Relaxed structures from a DFT study of CH3CH2CH2CH3 adsorbed on Si-terminated TiSi(210) (axes b < c < a)

They can include metastable forms and reference structures, such as a clean host or a free molecule. Learned potentials proposed many of the starting structures, and made any amorphous part.

A slab (C4H10Si32Ti32), relaxed in rev-vdW-DF2 with the first 36 atoms held:
78
Lattice="10.9641 0 0 -4.5495 8.8918 0 0 0 25" pbc="T T F"
Si -0.157 1.901 6
Si 4.657 3.206 6
Si -2.432 6.347 6
Si 2.382 7.652 6
Ti 2.087 3.151 6.142
Ti 6.984 4.295 6.142
Ti -0.188 7.597 6.142
Ti 4.709 8.741 6.142
Ti 1.447 0.019 6.636
Ti 6.344 1.162 6.636
Ti -0.828 4.465 6.636
Ti 4.069 5.608 6.636
Si 3.774 1.107 6.778
Si 8.588 2.413 6.778
Si 1.499 5.553 6.778
Si 6.313 6.859 6.778
Si 8.401 0.67 8.426
Si 2.251 1.975 8.426
Si 6.126 5.116 8.426
Si -0.024 6.421 8.426
Ti -0.319 1.92 8.568
Ti 4.578 3.064 8.568
Ti -2.594 6.366 8.568
Ti 2.303 7.51 8.568
Ti 7.73 3.234 9.062
Ti 1.663 4.377 9.062
Ti 5.455 7.68 9.062
Ti -0.612 8.823 9.062
Si 6.182 1.181 9.204
Si -0.907 4.322 9.204
Si 3.907 5.627 9.204
Si -3.182 8.768 9.204
Si -0.155 0.744 10.852
Si 3.72 3.885 10.852
Si -2.43 5.19 10.852
Si 1.445 8.331 10.852
Ti 8.23 0.696 11.036
Ti 2.176 1.817 11.04
Ti 5.955 5.142 11.036
Ti -0.101 6.266 11.044
Ti 5.319 1.998 11.506
Ti -0.748 3.141 11.502
Ti 3.043 6.444 11.508
Ti -3.021 7.587 11.51
Si 7.62 3.138 11.624
Si 1.521 4.344 11.633
Si 5.346 7.583 11.625
Si -0.754 8.788 11.642
Ti -0.212 0.621 13.349
Ti 3.593 3.906 13.354
Ti -2.486 5.069 13.351
Ti 1.32 8.35 13.355
Si 1.309 2.712 13.509
Si 6.181 3.914 13.523
Si -0.963 7.16 13.54
Si 3.906 8.36 13.522
Ti 2.941 0.819 13.812
Ti 7.868 1.898 13.762
Ti 0.671 5.262 13.796
Ti 5.593 6.345 13.765
Si 5.251 1.828 14.171
Si -0.94 3.169 14.161
Si 2.974 6.276 14.177
Si -3.213 7.614 14.183
H 2.259 1.047 16.171
H 1.112 5.122 16.228
H 2.944 3.463 16.314
H 0.491 2.701 16.633
H 3.877 1.207 16.948
C 2.81 1.443 17.056
C 2.556 2.939 17.208
C 0.764 4.756 17.221
H -0.31 4.972 17.308
C 1.073 3.272 17.378
H 2.417 0.868 17.91
H 1.306 5.373 17.955
H 3.132 3.335 18.063
H 0.725 2.921 18.366

A slab (C4H10Si32Ti32), relaxed in rev-vdW-DF2 with the first 36 atoms held:
78
Lattice="10.9641 0 0 -4.5495 8.8918 0 0 0 25" pbc="T T F"
Si -0.157 1.901 6
Si 4.657 3.206 6
Si -2.432 6.347 6
Si 2.382 7.652 6
Ti 2.087 3.151 6.142
Ti 6.984 4.295 6.142
Ti -0.188 7.597 6.142
Ti 4.709 8.741 6.142
Ti 1.447 0.019 6.636
Ti 6.344 1.162 6.636
Ti -0.828 4.465 6.636
Ti 4.069 5.608 6.636
Si 3.774 1.107 6.778
Si 8.588 2.413 6.778
Si 1.499 5.553 6.778
Si 6.313 6.859 6.778
Si 8.401 0.67 8.426
Si 2.251 1.975 8.426
Si 6.126 5.116 8.426
Si -0.024 6.421 8.426
Ti -0.319 1.92 8.568
Ti 4.578 3.064 8.568
Ti -2.594 6.366 8.568
Ti 2.303 7.51 8.568
Ti 7.73 3.234 9.062
Ti 1.663 4.377 9.062
Ti 5.455 7.68 9.062
Ti -0.612 8.823 9.062
Si 6.182 1.181 9.204
Si -0.907 4.322 9.204
Si 3.907 5.627 9.204
Si -3.182 8.768 9.204
Si -0.155 0.744 10.852
Si 3.72 3.885 10.852
Si -2.43 5.19 10.852
Si 1.445 8.331 10.852
Ti 8.229 0.695 11.035
Ti 2.172 1.824 11.048
Ti 5.956 5.141 11.037
Ti -0.099 6.263 11.034
Ti 5.317 1.996 11.513
Ti -0.745 3.143 11.505
Ti 3.044 6.446 11.503
Ti -3.022 7.585 11.507
Si 7.619 3.136 11.625
Si 5.348 7.582 11.623
Si -0.753 8.79 11.624
Si 1.517 4.351 11.658
Ti -2.492 5.065 13.346
Ti 1.321 8.354 13.349
Ti -0.203 0.619 13.351
Ti 3.597 3.901 13.355
Si 1.31 2.718 13.54
Si 6.178 3.91 13.529
Si -0.965 7.158 13.486
Si 3.912 8.361 13.519
Ti 2.942 0.817 13.771
Ti 7.862 1.894 13.763
Ti 5.602 6.346 13.762
Ti 0.663 5.266 13.875
Si 5.239 1.825 14.194
Si -0.948 3.153 14.162
Si 2.99 6.274 14.157
Si -3.2 7.616 14.186
H -0.335 5.761 15.82
H 1.321 5.109 16.224
H 1.349 7.501 16.527
C 0.399 5.569 16.648
H -1.139 7.898 16.832
H -0.439 3.612 17.12
C 0.761 6.925 17.263
C -0.245 4.576 17.612
C -0.458 7.744 17.686
H -1.204 4.954 17.995
H 1.426 6.757 18.128
H -0.157 8.734 18.056
H 0.419 4.394 18.471
H -1.032 7.249 18.483

A slab (C4H10Si32Ti32), relaxed in rev-vdW-DF2 with the first 36 atoms held:
78
Lattice="10.9641 0 0 -4.5495 8.8918 0 0 0 25" pbc="T T F"
Si -0.157 1.901 6
Si 4.657 3.206 6
Si -2.432 6.347 6
Si 2.382 7.652 6
Ti 2.087 3.151 6.142
Ti 6.984 4.295 6.142
Ti -0.188 7.597 6.142
Ti 4.709 8.741 6.142
Ti 1.447 0.019 6.636
Ti 6.344 1.162 6.636
Ti -0.828 4.465 6.636
Ti 4.069 5.608 6.636
Si 3.774 1.107 6.778
Si 8.588 2.413 6.778
Si 1.499 5.553 6.778
Si 6.313 6.859 6.778
Si 8.401 0.67 8.426
Si 2.251 1.975 8.426
Si 6.126 5.116 8.426
Si -0.024 6.421 8.426
Ti -0.319 1.92 8.568
Ti 4.578 3.064 8.568
Ti -2.594 6.366 8.568
Ti 2.303 7.51 8.568
Ti 7.73 3.234 9.062
Ti 1.663 4.377 9.062
Ti 5.455 7.68 9.062
Ti -0.612 8.823 9.062
Si 6.182 1.181 9.204
Si -0.907 4.322 9.204
Si 3.907 5.627 9.204
Si -3.182 8.768 9.204
Si -0.155 0.744 10.852
Si 3.72 3.885 10.852
Si -2.43 5.19 10.852
Si 1.445 8.331 10.852
Ti 8.229 0.697 11.043
Ti 2.173 1.821 11.037
Ti 5.953 5.146 11.039
Ti -0.102 6.266 11.038
Ti 5.318 1.999 11.504
Ti -0.75 3.141 11.506
Ti 3.044 6.446 11.509
Ti -3.024 7.587 11.506
Si 7.619 3.138 11.634
Si 1.52 4.343 11.623
Si 5.343 7.585 11.642
Si -0.755 8.789 11.624
Ti 3.585 3.915 13.35
Ti -0.217 0.634 13.354
Ti -2.491 5.077 13.354
Ti 1.313 8.361 13.352
Si 1.307 2.724 13.524
Si 6.171 3.923 13.511
Si -0.967 7.17 13.525
Si 3.9 8.367 13.538
Ti 2.936 0.825 13.764
Ti 7.863 1.91 13.791
Ti 0.661 5.27 13.765
Ti 5.593 6.354 13.806
Si 5.226 1.836 14.168
Si -0.932 3.187 14.175
Si 2.95 6.28 14.179
Si -3.206 7.64 14.173
H 6.045 6.225 16.135
H 7.882 4.595 16.34
H 7.356 2.134 16.389
H 5.46 3.784 16.544
C 5.613 5.863 17.098
H 4.529 6.04 17.087
H 8.902 2.473 17.229
C 7.817 2.645 17.262
C 7.47 4.13 17.257
C 5.965 4.396 17.313
H 6.067 6.516 17.861
H 7.969 4.637 18.101
H 7.413 2.135 18.152
H 5.564 4.056 18.284

A slab (C4H10Si32Ti32), relaxed in rev-vdW-DF2 with the first 36 atoms held:
78
Lattice="10.9641 0 0 -4.5495 8.8918 0 0 0 25" pbc="T T F"
Si -0.157 1.901 6
Si 4.657 3.206 6
Si -2.432 6.347 6
Si 2.382 7.652 6
Ti 2.087 3.151 6.142
Ti 6.984 4.295 6.142
Ti -0.188 7.597 6.142
Ti 4.709 8.741 6.142
Ti 1.447 0.019 6.636
Ti 6.344 1.162 6.636
Ti -0.828 4.465 6.636
Ti 4.069 5.608 6.636
Si 3.774 1.107 6.778
Si 8.588 2.413 6.778
Si 1.499 5.553 6.778
Si 6.313 6.859 6.778
Si 8.401 0.67 8.426
Si 2.251 1.975 8.426
Si 6.126 5.116 8.426
Si -0.024 6.421 8.426
Ti -0.319 1.92 8.568
Ti 4.578 3.064 8.568
Ti -2.594 6.366 8.568
Ti 2.303 7.51 8.568
Ti 7.73 3.234 9.062
Ti 1.663 4.377 9.062
Ti 5.455 7.68 9.062
Ti -0.612 8.823 9.062
Si 6.182 1.181 9.204
Si -0.907 4.322 9.204
Si 3.907 5.627 9.204
Si -3.182 8.768 9.204
Si -0.155 0.744 10.852
Si 3.72 3.885 10.852
Si -2.43 5.19 10.852
Si 1.445 8.331 10.852
Ti 8.228 0.7 11.034
Ti 2.173 1.821 11.037
Ti 5.956 5.141 11.045
Ti -0.102 6.268 11.039
Ti 5.322 2.001 11.504
Ti -0.748 3.141 11.504
Ti 3.043 6.447 11.509
Ti -3.026 7.587 11.511
Si 1.52 4.346 11.623
Si 5.345 7.585 11.626
Si -0.756 8.789 11.623
Si 7.624 3.132 11.656
Ti -0.212 0.634 13.35
Ti 1.307 8.36 13.348
Ti 3.589 3.924 13.351
Ti -2.491 5.083 13.354
Si 1.312 2.729 13.522
Si 6.176 3.921 13.536
Si -0.97 7.171 13.531
Si 3.897 8.37 13.49
Ti 2.93 0.824 13.762
Ti 0.668 5.277 13.764
Ti 5.59 6.354 13.77
Ti 7.866 1.906 13.866
Si 5.208 1.839 14.158
Si -0.922 3.203 14.163
Si 2.963 6.292 14.188
Si -3.214 7.631 14.193
H 7.761 0.858 15.776
H 7.998 2.587 16.315
H 10.061 1.273 16.723
C 7.898 1.537 16.663
H 1.476 8.328 16.797
H 5.803 1.933 17.005
C 9.184 1.112 17.367
C 6.628 1.403 17.51
H 9.16 0.045 17.634
C 1.666 8.845 17.754
H 9.327 1.693 18.291
H 2.442 8.278 18.288
H 0.743 8.789 18.349
H 6.79 1.923 18.47

A slab (C4H10Si32Ti32), relaxed in rev-vdW-DF2 with the first 36 atoms held:
78
Lattice="10.9641 0 0 -4.5495 8.8918 0 0 0 25" pbc="T T F"
Si -0.157 1.901 6
Si 4.657 3.206 6
Si -2.432 6.347 6
Si 2.382 7.652 6
Ti 2.087 3.151 6.142
Ti 6.984 4.295 6.142
Ti -0.188 7.597 6.142
Ti 4.709 8.741 6.142
Ti 1.447 0.019 6.636
Ti 6.344 1.162 6.636
Ti -0.828 4.465 6.636
Ti 4.069 5.608 6.636
Si 3.774 1.107 6.778
Si 8.588 2.413 6.778
Si 1.499 5.553 6.778
Si 6.313 6.859 6.778
Si 8.401 0.67 8.426
Si 2.251 1.975 8.426
Si 6.126 5.116 8.426
Si -0.024 6.421 8.426
Ti -0.319 1.92 8.568
Ti 4.578 3.064 8.568
Ti -2.594 6.366 8.568
Ti 2.303 7.51 8.568
Ti 7.73 3.234 9.062
Ti 1.663 4.377 9.062
Ti 5.455 7.68 9.062
Ti -0.612 8.823 9.062
Si 6.182 1.181 9.204
Si -0.907 4.322 9.204
Si 3.907 5.627 9.204
Si -3.182 8.768 9.204
Si -0.155 0.744 10.852
Si 3.72 3.885 10.852
Si -2.43 5.19 10.852
Si 1.445 8.331 10.852
Ti 8.231 0.694 11.046
Ti 2.173 1.823 11.038
Ti 5.954 5.146 11.033
Ti -0.102 6.267 11.037
Ti 5.317 2.001 11.508
Ti -0.751 3.141 11.511
Ti 3.047 6.446 11.507
Ti -3.022 7.587 11.502
Si 7.62 3.139 11.626
Si 1.518 4.344 11.623
Si -0.754 8.792 11.622
Si 5.349 7.577 11.659
Ti 3.581 3.914 13.346
Ti -2.487 5.081 13.35
Ti -0.217 0.64 13.354
Ti 1.315 8.371 13.352
Si 1.303 2.726 13.53
Si 6.171 3.924 13.486
Si -0.962 7.175 13.52
Si 3.902 8.366 13.539
Ti 2.942 0.833 13.763
Ti 7.865 1.909 13.771
Ti 0.655 5.27 13.763
Ti 5.59 6.35 13.874
Si 5.235 1.847 14.187
Si -0.94 3.187 14.194
Si 2.933 6.285 14.163
Si -3.196 7.652 14.154
H 5.401 5.26 15.832
H 5.849 6.989 16.211
H 7.803 5.612 16.522
C 5.682 5.978 16.649
H 6.669 3.368 16.861
H 3.607 6.453 17.125
C 6.995 5.483 17.264
C 4.505 6.054 17.618
C 6.945 4.022 17.706
H 4.252 5.063 18.021
H 7.926 3.69 18.078
H 7.255 6.133 18.119
H 6.211 3.857 18.508
H 4.751 6.714 18.465
